Relaxed surfaces of Ca2BiAsO6 (Cmc21)

Miller indices refer to the conventional cell with roughly a = 8.9 Å, b = 12.0 Å, c = 5.5 Å. A slab's termination, or an adsorbate's site, needn't be the most stable one. Unless it was free, the lattice is the bulk crystal's, which may come from another functional.

A (130) slab with H2O added as an adsorbate (4 As, 4 Bi, 8 Ca, 2 H and 25 O atoms), relaxed in r2SCAN with the first 20 atoms held:
43
Lattice="5.5525 0 0 0 14.5834 0 0 0 21.4817" pbc="T T F"
O 3.664 0.311 6.413
O 1.363 8.504 6.481
Bi 2.825 3.572 6.71
Ca 2.646 10.401 6.738
O 1.471 5.165 7.154
O 4.155 5.232 7.189
O 4.166 8.82 7.274
O 3.652 12.246 7.372
O 1.298 13.68 7.442
As 2.981 13.817 7.485
As 0.249 8.879 7.701
Ca 5.474 0.985 7.838
Ca 2.738 6.929 7.755
O 1.394 2.7 8.124
O 0.695 10.49 8.052
O 4.179 2.802 8.265
Bi 0.018 4.496 8.552
O 0.61 7.833 8.974
Ca 5.496 12.466 9.038
O 3.593 14.327 9.015
Ca 2.748 2.195 9.93
O 0.768 0.117 9.973
O 3.388 6.71 10.031
Bi 2.764 10.104 10.438
O 1.368 11.804 10.779
O 4.137 11.885 10.879
O 3.489 4.074 11.017
Ca 2.673 13.635 11.128
O 0.704 2.503 11.153
Ca 5.524 7.604 11.223
As 3.044 5.686 11.332
As 0.166 0.904 11.368
O 4.045 0.896 11.522
O 1.411 5.762 11.769
O 1.364 9.349 11.814
O 4.235 9.388 11.793
Bi 0.006 10.967 12.285
Ca 5.46 4.157 12.414
O 4.168 6.09 12.536
O 1.006 0.207 12.649
H 0.78 1.606 13.667
O 0.487 2.478 14.064
H 0.155 2.267 14.939

A (130) slab (4 As, 4 Bi, 8 Ca and 24 O atoms), relaxed in r2SCAN with the first 20 atoms held:
40
Lattice="5.5525 0 0 0 14.5834 0 0 0 21.4817" pbc="T T F"
O 3.664 0.311 6.413
O 1.363 8.504 6.481
Bi 2.825 3.572 6.71
Ca 2.646 10.401 6.738
O 1.471 5.165 7.154
O 4.155 5.232 7.189
O 4.166 8.82 7.274
O 3.652 12.246 7.372
O 1.298 13.68 7.442
As 2.981 13.817 7.485
As 0.249 8.879 7.701
Ca 5.474 0.985 7.838
Ca 2.738 6.929 7.755
O 1.394 2.7 8.124
O 0.695 10.49 8.052
O 4.179 2.802 8.265
Bi 0.018 4.496 8.552
O 0.61 7.833 8.974
Ca 5.496 12.466 9.038
O 3.593 14.327 9.015
Ca 2.722 2.115 9.942
O 0.815 0.25 9.964
O 3.388 6.743 10.007
Bi 2.8 10.089 10.431
O 1.404 11.78 10.715
O 3.472 4.089 10.935
O 4.172 11.884 10.863
Ca 2.696 13.596 11.144
Ca 5.516 7.652 11.226
As 3.027 5.701 11.283
As 0.205 0.766 11.494
O 4.076 0.906 11.536
O 0.88 2.335 11.606
O 1.392 5.761 11.71
O 1.383 9.35 11.792
O 4.251 9.417 11.829
Ca 5.423 4.178 12.245
Bi 0.054 11.007 12.274
O 4.144 6.078 12.5
O 0.888 14.276 12.57
